Relaxed structures: amorphous SiO2/HfO2 with an oxide layer of 75% Ta and 25% Po

Each slab has the added oxide between SiO2 below and HfO2 above. Learned potentials melted, quenched and relaxed it. DFT then relaxed only its middle, for up to 12 steps.

A slab (Hf24O115Po2Si24Ta6), relaxed in r2SCAN:
171
Lattice="10.5 0 0 0 10.5 0 0 0 30" pbc="T T F"
O 7.592 0.254 5.401
O 5.003 0.852 5.392
O 8.409 8.034 5.406
O 10.147 10.115 5.627
O 2.281 0.068 5.678
O 4.732 4.597 5.841
O 7.334 5.437 5.779
O 6.743 2.852 5.947
Si 8.635 9.6 5.929
Si 6.46 1.243 6.061
O 3.147 2.494 6.145
O 2.041 4.934 6.115
Si 3.574 0.929 6.19
O 9.927 5.965 6.212
Si 8.407 6.592 6.237
Si 6.264 4.363 6.397
Si 3.355 4.049 6.53
Si 0.918 10.482 6.576
Si 0.693 5.272 6.982
O 0.814 1.424 7.298
O 8.428 9.501 7.538
O 0.218 3.897 7.647
O 3.861 0.274 7.665
O 6.341 0.931 7.654
O 7.872 6.981 7.729
O 5.873 8.886 7.845
O 0.94 9.397 7.78
O 6.105 4.55 8.028
O 3.555 4.084 8.155
O 1.153 6.205 8.21
Si 7.405 8.448 8.234
Si 5.293 10.36 8.306
Si 0.314 2.493 8.388
O 9.287 2.164 8.782
Si 4.897 4.13 9.069
Si 0.817 9.405 9.374
O 1.529 2.597 9.463
O 4.449 2.732 9.84
Si 1.061 6.501 9.847
O 7.844 8.55 9.831
O 10.037 10.257 9.809
O 0.396 7.957 9.93
O 5.188 10.315 9.905
O 4.923 5.418 10.047
O 2.138 10.044 10.045
Si 8.422 2.041 10.142
O 2.619 6.728 10.227
O 7.776 0.565 10.331
Si 2.862 2.807 10.351
O 7.146 3.002 10.514
Si 8.694 9.758 10.57
O 0.339 5.631 11.046
Si 3.616 5.733 10.97
O 2.834 4.286 11.052
O 9.575 2.278 11.241
Si 2.425 0.097 11.547
O 2.694 1.713 11.528
Si 5.296 10.28 11.539
Si 6.443 2.728 12.034
O 5.822 1.212 12.063
O 6.161 9 12.097
O 9.118 9.566 12.136
O 3.797 9.967 12.086
O 4.199 6.519 12.264
O 5.437 3.902 12.432
Po 6.169 6.957 12.419
O 1.173 10.249 12.458
Si 0.378 5.357 12.731
Si 9.332 2.592 12.811
O 7.736 2.776 13.052
O 10.186 3.912 13.086
Si 10.223 10.246 13.169
O 1.883 5.342 13.289
O 9.833 1.269 13.59
O 9.956 6.416 13.582
Po 3.375 3.69 13.673
O 6.135 6.944 14.337
O 4.54 1.947 14.406
O 10.39 9.419 14.528
O 4.272 4.884 14.921
O 1.958 2.996 15.117
O 6.88 0.344 15.3
Hf 9.493 6.636 15.514
O 7.925 5.59 15.805
Ta 5.59 1.688 15.88
Hf 5.964 5.399 15.855
O 6.255 3.376 16.157
O 8.684 8.436 16.244
O 1.47 0.526 16.276
O 0.618 7.655 16.488
Ta 0.155 9.648 16.47
O 0.013 5.138 16.61
O 3.196 7.332 16.614
O 9.234 0.391 16.807
Ta 2.031 2.314 16.805
Ta 7.331 9.734 16.795
O 3.882 1.636 16.914
O 5.959 8.466 16.892
O 2.62 4.413 17.229
Ta 1.85 6.16 17.203
O 5.971 0.585 17.604
O 5.244 5.792 17.656
O 0.362 2.543 17.831
Hf 4.489 7.859 18.139
Ta 9.841 4.392 18.422
O 0.507 9.798 18.391
O 8.418 5.531 18.725
O 8.047 9.864 18.676
O 2.84 2.522 18.832
O 8.525 2.715 18.805
O 0.655 5.93 18.774
O 3.491 9.616 18.767
Hf 9.555 0.876 18.878
O 3.03 6.43 18.873
Hf 4.383 1.019 19.011
Hf 4.184 4.507 19.035
O 5.435 2.897 19.208
O 5.949 7.984 19.633
O 0.155 3.951 20.102
Hf 1.804 9.625 20.222
O 5.842 0.657 20.348
O 0.536 0.926 20.284
Hf 7.124 2.558 20.325
O 5.422 5.344 20.259
Hf 7.191 6.162 20.313
Hf 1.629 2.626 20.439
O 0.584 8.086 20.447
Hf 7.044 9.499 20.39
Hf 1.694 6.5 20.48
O 8.365 0.893 20.735
O 2.87 4.41 20.724
O 3.073 0.903 20.791
O 7.947 4.33 20.927
O 8.192 7.872 20.909
O 3.051 7.969 20.881
O 1.848 2.646 22.48
O 7.096 2.65 22.491
O 1.845 6.15 22.485
O 7.092 6.152 22.497
O 1.843 9.641 22.48
O 7.091 9.645 22.493
O 4.377 2.645 22.681
O 9.624 2.647 22.686
O 4.375 6.146 22.678
O 9.621 6.147 22.685
O 4.372 9.643 22.687
O 9.62 9.643 22.689
Hf 3.263 0.894 22.964
Hf 8.511 0.895 22.975
Hf 3.261 4.395 22.963
Hf 8.509 4.396 22.978
Hf 3.258 7.893 22.966
Hf 8.505 7.895 22.98
Hf 0.601 2.643 24.069
Hf 5.846 2.644 24.075
Hf 0.596 6.144 24.071
Hf 5.841 6.144 24.078
Hf 0.6 9.641 24.07
Hf 5.845 9.643 24.078
O 1.894 0.892 24.434
O 7.141 0.897 24.446
O 1.895 4.391 24.438
O 1.894 7.897 24.444
O 4.699 0.896 24.497
O 9.954 0.895 24.498
O 4.698 4.397 24.495
O 7.141 4.392 24.453
O 9.953 4.397 24.5
O 4.698 7.891 24.497
O 7.141 7.899 24.458
O 9.952 7.892 24.502

A slab (Hf24O115Po2Si24Ta6), relaxed in r2SCAN:
171
Lattice="10.5 0 0 0 10.5 0 0 0 30" pbc="T T F"
O 1.678 7.81 5.374
O 2.26 10.498 5.606
O 1.025 2.388 5.816
O 9.948 6.637 5.839
O 1.518 5.007 5.871
O 4.038 8.484 6.026
O 7.526 5.428 6.144
Si 2.509 8.99 6.131
Si 1.042 6.544 6.155
Si 2.102 1.363 6.481
O 3.497 2.172 6.471
O 5.747 3.474 6.546
O 5.216 6.1 6.506
O 5.687 0.768 6.631
Si 0.705 3.779 6.591
O 9.637 4.157 6.564
Si 9.001 5.64 6.693
Si 6.244 4.941 6.992
Si 4.938 7.596 7.034
Si 4.978 2.168 7.086
O 6.199 8.6 7.306
O 2.074 9.091 7.684
O 1.365 6.654 7.754
Si 6.011 10.142 7.773
O 1.629 1.094 8.03
O 0.963 3.523 8.193
O 8.922 6.267 8.185
O 7.383 0.137 8.44
O 4.189 7.248 8.402
O 9.574 1.588 8.49
O 6.573 4.87 8.599
O 4.911 2.234 8.729
Si 1.471 7.997 8.679
Si 0.591 2.062 8.833
O 4.709 10.22 8.798
O 10.448 8.305 9.106
Si 8.236 1.189 9.308
O 7.423 2.543 9.476
Si 9.37 7.149 9.465
Si 4.537 1.008 9.766
Si 6.991 4.005 9.939
Si 3.855 7.335 9.978
O 2.292 7.732 10.028
O 8.087 7.838 10.227
O 3.076 0.862 10.419
O 0.844 2.162 10.413
O 10.096 6.195 10.577
O 8.681 0.472 10.673
O 4.117 5.935 10.717
O 4.652 8.474 10.783
O 5.712 3.924 10.917
O 8.232 4.477 10.893
O 5.58 1.068 11.003
Si 1.719 1.08 11.251
O 0.74 10.289 11.369
Si 4.57 4.74 11.685
Si 9.238 5.442 11.741
Si 9.684 10.476 11.828
Si 7.993 7.999 11.863
O 3.254 3.861 12.038
Si 4.969 8.624 12.356
O 9.133 9.05 12.367
O 8.309 6.55 12.49
O 6.562 8.386 12.456
Si 5.518 0.95 12.633
O 2.067 1.62 12.715
O 10.205 4.933 12.95
O 4.703 10.085 12.949
O 9.68 1.11 12.989
O 5.182 5.201 13.133
O 7.007 0.941 13.224
Si 3.138 2.713 13.198
O 4.048 7.582 13.184
O 4.632 2.112 13.316
Ta 8.456 1.716 14.305
Po 0.353 6.32 14.482
Ta 4.487 6.293 14.529
O 2.664 3.276 14.618
O 6.855 2.912 14.834
O 9.474 3.144 15.037
O 2.35 9.422 14.98
O 2.794 5.925 15.166
O 9.245 7.076 15.187
O 5.494 7.602 15.408
O 8.794 0.594 15.662
O 4.928 4.901 16.007
O 0.641 5.125 16.281
Ta 6.239 3.485 16.421
Hf 2.718 4.096 16.368
O 7.333 9.141 16.356
O 4.416 10.37 16.568
O 1.175 7.719 16.73
Po 9.392 9.221 16.682
Ta 2.371 9.262 16.704
Ta 5.601 8.873 16.846
Hf 9.85 3.586 16.91
O 4.23 2.716 17.006
O 7.819 4.26 17.013
O 0.819 10.393 17.226
O 1.294 2.862 17.259
O 6.499 1.837 17.412
O 3.803 7.926 17.421
O 9.396 7.434 18.125
Ta 4.475 1.263 18.266
Hf 0.731 6.512 18.27
O 6.142 7.59 18.279
O 2.664 5.199 18.357
O 8.861 10.125 18.376
O 9.569 2.209 18.474
O 2.919 10.441 18.492
O 9.75 4.957 18.597
O 5.892 10.202 18.562
Hf 1.118 1.276 18.811
O 5.985 5.168 18.752
Hf 4.337 6.488 18.857
Hf 7.7 1.087 18.977
Hf 7.809 6.47 18.981
O 2.973 2.262 19.22
O 1.825 7.687 19.389
O 5.476 2.167 19.631
Hf 9.612 3.755 20.238
Hf 2.409 4.004 20.22
O 0.803 2.703 20.331
O 7.874 2.709 20.265
Hf 6.179 3.883 20.304
O 4.378 7.808 20.288
Hf 6.12 9.068 20.294
Hf 2.681 9.271 20.276
O 7.576 7.72 20.379
O 1.109 0.038 20.462
O 4.244 4.967 20.602
O 0.841 5.233 20.608
O 7.891 5.155 20.61
O 7.477 0.068 20.672
O 4.349 10.371 20.721
O 2.559 4.028 22.339
O 6.061 4.028 22.34
O 9.561 4.029 22.342
O 2.561 9.278 22.328
O 6.058 9.28 22.328
O 9.561 9.283 22.326
O 2.56 1.304 22.522
O 6.06 1.304 22.526
O 9.56 1.309 22.524
O 2.561 6.552 22.533
O 6.061 6.552 22.532
O 9.561 6.555 22.522
Hf 0.809 0.189 22.81
Hf 4.309 0.188 22.808
Hf 7.81 0.191 22.809
Hf 0.809 5.437 22.823
Hf 4.31 5.438 22.824
Hf 7.811 5.437 22.824
Hf 2.56 2.77 23.918
Hf 6.06 2.77 23.92
Hf 9.56 2.771 23.922
Hf 2.561 8.026 23.915
Hf 6.061 8.027 23.914
Hf 9.561 8.025 23.909
O 0.81 1.621 24.34
O 4.308 1.621 24.338
O 7.81 1.621 24.342
O 0.811 4.063 24.295
O 4.309 4.063 24.293
O 7.809 4.063 24.296
O 0.806 6.876 24.344
O 4.311 6.876 24.347
O 7.814 6.877 24.344
O 0.809 9.316 24.28
O 4.308 9.317 24.282
O 7.807 9.316 24.278

A slab (Hf24O115Po2Si24Ta6), relaxed in r2SCAN:
171
Lattice="10.5 0 0 0 10.5 0 0 0 30" pbc="T T F"
O 0.426 2.668 5.292
O 3.056 2.138 5.415
O 5.72 2.302 5.357
O 8.345 2.953 5.445
O 6.562 4.777 5.923
Si 6.883 3.196 6.052
Si 4.426 1.811 6.205
Si 1.737 2.535 6.248
Si 9.728 3.36 6.153
O 4.343 6.039 6.247
O 10.031 4.957 6.278
O 3.531 8.483 6.326
O 1.696 6.511 6.426
O 4.562 0.267 6.582
Si 3.181 6.99 6.827
O 1.871 3.975 7.017
Si 5.746 5.693 6.972
Si 0.891 5.282 7.118
O 1.403 1.349 7.324
Si 4.098 9.515 7.448
O 6.633 6.939 7.46
O 4.299 2.592 7.628
O 6.863 2.815 7.647
O 9.836 2.84 7.707
O 9.449 0.381 8.182
Si 0.095 1.511 8.28
O 5.412 4.876 8.333
O 5.341 8.984 8.337
Si 5.512 3.273 8.447
O 3.284 7.019 8.462
O 7.892 8.933 8.509
O 2.936 9.624 8.6
O 0.522 5.616 8.656
Si 6.588 8.017 8.664
Si 2.708 8.222 9.408
Si 8.59 10.166 9.365
O 0.713 1.999 9.705
O 1.174 7.89 9.741
O 7.32 0.499 9.929
O 5.414 2.803 10.001
Si 0.574 6.405 10.041
O 6.243 7.317 10.15
O 9.529 6.699 10.494
O 9.661 10.022 10.598
O 3.522 8.371 10.777
O 1.484 5.423 10.927
O 3.126 2.991 11.312
Po 1.094 3.258 11.291
Si 4.682 3.449 11.339
O 4.978 5.019 11.282
Po 5.788 0.466 11.406
Si 5.953 6.332 11.476
O 7.421 5.687 11.784
O 1.515 9.791 11.833
Si 8.84 6.464 11.94
Si 0.056 10.495 11.912
Si 2.959 9.131 12.114
O 0.286 1.566 12.228
O 4.103 10.241 12.439
O 5.368 2.494 12.541
O 7.04 10.085 12.633
O 10.023 5.609 12.654
O 8.425 7.823 12.695
O 5.278 7.066 12.768
O 2.827 7.975 13.218
O 9.702 9.997 13.19
Si 8.283 9.28 13.38
Si 4.064 7.159 13.91
Si 10.386 5.37 14.222
O 3.513 5.678 14.332
O 1.196 4.357 14.35
Hf 5.416 2.397 14.741
O 8.917 4.974 14.697
O 6.255 4.15 14.917
O 7.885 9.243 14.909
O 0.373 6.707 14.961
O 6.959 1.358 15.23
O 4.483 8.043 15.175
Si 2.572 4.712 15.253
O 3.484 3.335 15.511
O 4.172 0.829 15.593
Ta 7.564 5.045 16.056
O 7.175 6.968 16.096
O 8.344 3.185 16.388
O 2.038 8.356 16.54
Hf 3.941 9.364 16.571
O 2.087 5.4 16.656
Ta 7.636 8.672 16.702
Ta 0.64 7.231 16.779
O 9.613 8.263 16.818
Ta 7.443 1.783 17.068
O 5.571 2.341 17.083
O 5.909 9.424 17.065
Ta 3.613 2.037 17.172
O 8.517 0.184 17.281
O 2.597 0.405 17.342
O 9.043 5.516 17.281
O 6.168 4.963 17.508
O 2.151 2.994 17.738
O 0.711 6.381 18.582
O 3.557 8.865 18.66
O 7.885 3.102 18.784
Hf 2.191 4.817 18.789
O 7.858 8.491 18.753
O 4.165 3.615 18.873
O 3.903 6.129 18.856
O 0.333 0.982 18.975
O 0.444 9.007 19.029
O 4.306 0.891 19.122
Hf 9.201 4.937 19.134
O 7.019 0.667 19.213
O 0.386 3.858 19.164
Ta 5.521 5.141 19.235
Hf 9.218 10.218 19.227
Hf 2.044 10.315 19.218
O 7.37 5.689 19.582
Si 5.613 0.255 19.932
Hf 3.802 7.712 20.314
Hf 0.391 2.382 20.488
O 9.395 6.487 20.546
Hf 7.573 7.511 20.48
Hf 0.553 7.61 20.49
O 2.211 1.308 20.624
Hf 7.513 2.365 20.582
Hf 3.882 2.505 20.572
O 2.194 6.518 20.631
O 5.579 6.764 20.561
O 9.134 1.184 20.717
O 5.567 9.321 20.69
O 2.302 3.835 20.836
O 5.71 3.913 20.849
O 9.114 9.033 20.946
O 2.224 9.106 20.939
O 9.114 3.74 20.992
O 5.647 1.385 21.12
O 0.432 2.74 22.6
O 3.934 2.74 22.597
O 7.442 2.738 22.6
O 0.431 7.992 22.589
O 3.933 7.992 22.59
O 7.437 7.987 22.592
O 0.431 0.019 22.784
O 3.936 0.018 22.786
O 7.435 0.015 22.781
O 0.43 5.266 22.792
O 3.931 5.265 22.793
O 7.434 5.264 22.792
Hf 9.182 4.147 23.087
Hf 2.179 4.151 23.082
Hf 5.682 4.153 23.084
Hf 2.182 9.404 23.07
Hf 5.684 9.402 23.073
Hf 9.183 9.398 23.07
Hf 0.432 1.483 24.179
Hf 3.935 1.487 24.179
Hf 7.435 1.48 24.179
Hf 0.431 6.739 24.176
Hf 3.93 6.74 24.176
Hf 7.433 6.737 24.178
O 2.179 8.032 24.542
O 5.679 8.033 24.548
O 9.182 8.03 24.548
O 2.183 0.337 24.598
O 5.687 0.337 24.602
O 9.181 0.332 24.6
O 2.184 2.778 24.554
O 5.682 2.779 24.553
O 9.183 2.775 24.562
O 2.179 5.59 24.606
O 5.682 5.593 24.606
O 9.18 5.588 24.609

A slab (Hf24O115Po2Si24Ta6), relaxed in r2SCAN:
171
Lattice="10.5 0 0 0 10.5 0 0 0 30" pbc="T T F"
O 8.34 2.939 5.327
O 9.342 5.638 5.566
O 2.795 9.296 5.757
O 4.373 0.968 5.915
O 0.444 3.66 5.925
O 0.24 7.899 5.89
Si 9.357 4.074 6.013
O 2.63 5.498 6.031
O 7.881 7.636 6.287
O 5.598 9.187 6.337
Si 9.432 7.019 6.434
O 2.979 3.093 6.531
O 5.832 3.13 6.455
Si 4.148 9.952 6.462
O 5.072 6.774 6.624
Si 1.552 8.604 6.63
Si 7.42 2.819 6.735
Si 1.805 4.212 6.656
Si 4.413 2.364 6.763
Si 6.339 7.835 6.901
Si 3.541 6.37 7.079
O 8.438 3.956 7.411
O 2.469 7.542 7.494
O 0.802 9.751 7.493
O 7.462 1.465 7.668
O 9.897 6.681 7.974
O 1.189 4.68 8.113
O 3.784 10.035 8.055
O 4.423 2.023 8.351
O 3.766 5.393 8.354
O 6.7 7.83 8.479
Si 0.62 0.262 8.732
O 9.77 1.144 8.719
O 1.883 1.278 8.733
Si 3.447 0.871 8.916
Si 0.252 5.694 8.974
Si 8.202 1.289 9.123
O 7.775 10.163 9.4
O 9.742 4.757 9.835
Si 7.001 8.796 9.774
Si 4.317 5.369 9.879
O 1.043 6.607 10.046
O 0.437 9.989 10.111
O 5.827 5.73 10.393
O 3.74 0.671 10.46
O 7.843 1.945 10.533
O 3.888 3.91 10.451
O 5.605 9.135 10.549
O 3.547 6.503 10.655
O 7.816 7.925 10.928
Si 2.164 7.117 11.09
O 2.35 8.698 11.137
Si 9.358 4.45 11.371
Si 1.081 9.636 11.523
O 7.799 4.756 11.694
O 9.682 2.947 11.87
Si 3.402 0.704 12.025
Si 8.482 1.859 12.074
Si 3.699 3.705 12.06
Si 5.494 9.138 12.173
O 1.808 0.406 12.262
O 10.232 5.419 12.312
Ta 6.387 5.876 12.254
O 10.462 8.76 12.27
O 2.177 4.123 12.491
O 3.839 2.175 12.551
O 5.324 7.571 12.649
Ta 8.531 8.598 12.618
O 9.173 0.496 12.659
O 4.882 4.69 12.714
O 1.938 6.691 12.659
O 4.302 10.067 12.735
O 6.909 9.645 12.768
O 7.287 2.351 13.047
Si 1.171 5.299 13.014
O 7.987 6.924 13.136
O 6.346 5.702 14.401
O 8.958 9.058 14.505
O 0.908 5.124 14.569
Ta 9.792 0.322 14.706
O 9.41 2.134 14.829
Po 4.203 6.479 14.755
O 1.098 10.287 14.936
O 5.231 1.489 14.989
O 3.289 8.331 15.024
Po 7.264 2.377 15.127
O 2.663 3.157 15.163
O 7.578 0.361 15.359
Si 1.822 4.458 15.726
O 8.244 4.338 15.949
Ta 4.023 2.246 16.121
O 2.889 5.621 16.109
Ta 7.227 5.8 16.103
Ta 2.306 9.361 16.196
O 5.354 7.08 16.303
O 8.331 7.305 16.285
O 5.196 3.775 16.374
O 3.094 0.534 16.504
Hf 7.97 9.259 16.55
O 9.636 0.061 16.68
O 0.912 4.016 16.94
O 0.868 8.559 17.124
O 6.483 8.958 17.907
O 6.623 5.636 18.012
O 3.459 8.708 17.968
O 3.971 2.398 18.141
O 6.902 2.464 18.072
O 9.211 5.667 18.356
Hf 5.092 7.423 18.383
O 8.935 9.058 18.409
Hf 5.464 3.837 18.472
O 4.154 5.585 18.491
Hf 10.333 0.184 18.64
O 9.694 2.141 18.578
Hf 10.333 7.43 18.607
Hf 10.466 4.038 18.682
O 1.733 0.653 19.012
O 1.177 6.043 19.023
O 0.803 8.888 19.669
Hf 2.934 2.066 19.844
Hf 7.868 2.143 19.779
O 1.602 3.632 19.761
Hf 2.723 9.266 19.827
Hf 2.817 5.444 19.919
Hf 7.812 5.673 19.882
Hf 7.54 9.207 19.929
O 6.753 0.462 19.978
O 6.475 7.373 19.965
O 6.706 3.965 20.099
O 9.245 0.3 20.324
O 4.076 3.787 20.345
O 9.14 7.339 20.346
O 3.705 7.434 20.255
O 3.863 0.338 20.413
O 9.21 3.985 20.36
O 2.744 2.123 22.013
O 7.996 2.123 22.003
O 2.745 5.622 22.015
O 7.997 5.623 22.003
O 2.744 9.125 22.014
O 7.995 9.124 22.004
O 0.023 2.12 22.204
O 5.27 2.119 22.209
O 0.024 5.62 22.202
O 5.271 5.618 22.207
O 0.022 9.118 22.205
O 5.27 9.119 22.209
Hf 4.157 0.369 22.501
Hf 9.409 0.369 22.489
Hf 4.157 3.868 22.5
Hf 9.409 3.869 22.488
Hf 4.158 7.368 22.499
Hf 9.41 7.369 22.488
Hf 1.492 2.118 23.596
Hf 6.746 2.118 23.59
Hf 1.492 5.618 23.596
Hf 6.746 5.618 23.59
Hf 1.492 9.118 23.597
Hf 6.746 9.117 23.591
O 0.346 0.369 24.017
O 2.787 0.372 23.973
O 5.599 0.368 24.022
O 8.039 0.371 23.961
O 0.345 3.87 24.018
O 2.786 3.869 23.972
O 5.599 3.869 24.021
O 8.039 3.871 23.959
O 0.345 7.367 24.018
O 2.787 7.371 23.97
O 5.599 7.368 24.021
O 8.038 7.37 23.958

A slab (Hf24O115Po2Si24Ta6), relaxed in r2SCAN:
171
Lattice="10.5 0 0 0 10.5 0 0 0 30" pbc="T T F"
O 6.88 1.986 5.433
O 9.453 3.037 5.422
O 0.9 5.006 5.526
O 8.8 5.603 5.647
O 7.811 8.13 5.668
O 8.746 0.333 5.806
O 3.539 5.602 5.824
O 6.226 5.941 5.926
Si 8.409 1.913 6.009
Si 9.922 4.499 6.043
O 1.839 7.519 6.037
O 4.389 0.881 6.085
O 4.967 3.49 6.132
Si 2.026 5.938 6.29
Si 7.684 6.596 6.269
O 2.057 10.131 6.337
Si 5.539 1.998 6.356
Si 4.941 5.082 6.442
O 10.185 8.838 6.355
Si 8.664 9.329 6.416
Si 1.22 8.806 6.779
Si 3.386 0.126 7.127
O 8.416 2.32 7.58
O 10.035 4.465 7.671
O 3.985 9.291 7.812
O 5.978 1.661 7.901
O 1.813 5.718 7.891
O 7.998 6.759 7.884
O 8.048 9.364 7.936
O 4.933 5.23 8.046
O 3.024 1.074 8.37
O 1.264 8.725 8.401
O 1.68 3.224 8.469
Si 0.859 4.606 8.585
O 5.887 7.891 8.595
Si 7.259 2.281 8.695
Si 7.469 8.053 8.736
Si 4.512 8.521 9.114
Si 2.793 2.378 9.256
O 6.745 3.696 9.3
Si 5.263 4.361 9.359
O 4.156 3.197 9.521
O 3.554 7.319 9.652
O 10.199 10.383 9.66
O 7.838 1.336 9.861
Si 0.812 9.206 9.896
O 0.51 4.921 10.126
O 7.762 8.199 10.295
O 4.813 9.487 10.38
Si 9.161 0.745 10.578
O 5.15 5.398 10.591
O 0.082 7.921 10.607
O 2.199 1.991 10.688
Si 3.921 6.383 10.933
O 1.902 9.658 11.037
O 10.021 1.968 11.186
O 2.687 5.507 11.451
Si 1.15 5.032 11.616
O 8.585 10.273 11.738
Si 1.021 2.121 11.784
Si 7.827 8.845 11.777
Si 4.813 9.012 11.929
O 4.335 7.444 12.102
Si 10.357 7.615 12.182
O 1.095 3.62 12.396
O 6.354 9.013 12.442
O 0.348 6.119 12.498
O 8.814 7.849 12.594
Si 2.044 9.954 12.735
O 1.3 0.929 12.835
O 3.727 9.861 12.766
O 0.793 8.722 13.031
O 5.872 5.084 13.335
Po 5.626 2.745 13.906
O 6.328 0.78 14.138
O 7.664 3.13 14.279
O 1.975 9.96 14.378
Po 4.906 6.218 14.536
O 3.652 1.982 14.693
O 3.509 4.787 14.77
O 9.035 10.375 14.826
Ta 0.099 9.383 14.913
O 9.808 7.7 15.14
O 7.249 8.38 15.198
O 8.652 5.279 15.604
Ta 7.138 10.305 15.562
O 5.383 3.345 15.807
Hf 3.279 0.34 15.929
Ta 8.251 3.375 16.022
O 9.778 2.434 16.059
O 6.2 6.011 16.099
O 5.208 9.931 16.144
Ta 3.203 3.431 16.198
Ta 8.26 6.985 16.151
O 1.806 2.023 16.356
O 7.214 1.722 16.538
O 0.668 9.538 16.635
O 1.893 4.742 16.805
O 3.94 1.803 17.312
O 7.598 9.95 17.398
O 7.136 4.061 17.748
O 9.514 6.947 17.673
O 3.017 9.818 17.68
O 4.377 4.212 17.832
O 7.154 7.399 17.839
Hf 0.384 2.272 17.89
Hf 5.808 2.37 17.887
O 9.709 4.076 17.919
O 4.571 7.386 17.991
O 9.867 0.467 18.181
Hf 5.841 5.762 18.232
Hf 5.83 9.085 18.178
Hf 0.726 5.626 18.273
O 1.444 7.654 18.3
O 5.532 0.49 18.649
Ta 0.911 9.613 18.619
O 1.632 0.93 18.964
O 1.536 3.535 18.963
O 7.288 2.179 19.429
Hf 3.577 0.428 19.45
Hf 8.337 0.418 19.462
Hf 8.48 3.915 19.529
Hf 8.512 7.383 19.506
Hf 3.154 7.562 19.503
Hf 3.276 4.097 19.619
O 7.319 5.709 19.689
O 2.153 5.805 19.724
O 7.354 9.111 19.736
O 4.378 2.339 19.936
O 9.765 2.285 19.945
O 4.643 9.111 19.95
O 9.956 9.078 19.86
O 4.666 5.696 19.965
O 9.898 5.724 19.964
O 2.171 9.295 20.063
O 3.47 0.47 21.627
O 8.719 0.467 21.624
O 3.469 3.967 21.628
O 8.718 3.963 21.62
O 3.469 7.468 21.627
O 8.717 7.466 21.62
O 0.75 0.466 21.818
O 6 0.472 21.822
O 0.749 3.969 21.815
O 5.998 3.97 21.821
O 0.748 7.467 21.82
O 5.998 7.471 21.827
Hf 4.884 2.22 22.111
Hf 10.134 2.217 22.101
Hf 4.886 5.72 22.112
Hf 10.136 5.716 22.102
Hf 4.887 9.221 22.11
Hf 10.136 9.217 22.103
Hf 2.222 0.467 23.21
Hf 7.473 0.469 23.21
Hf 2.22 3.967 23.21
Hf 7.474 3.967 23.208
Hf 2.223 7.466 23.212
Hf 7.476 7.468 23.211
O 1.077 2.22 23.627
O 3.52 2.217 23.587
O 6.329 2.221 23.635
O 8.772 2.218 23.58
O 1.077 5.717 23.632
O 3.521 5.719 23.586
O 6.331 5.718 23.638
O 8.772 5.715 23.577
O 1.078 9.218 23.633
O 3.52 9.217 23.583
O 6.33 9.224 23.637
O 8.772 9.213 23.579
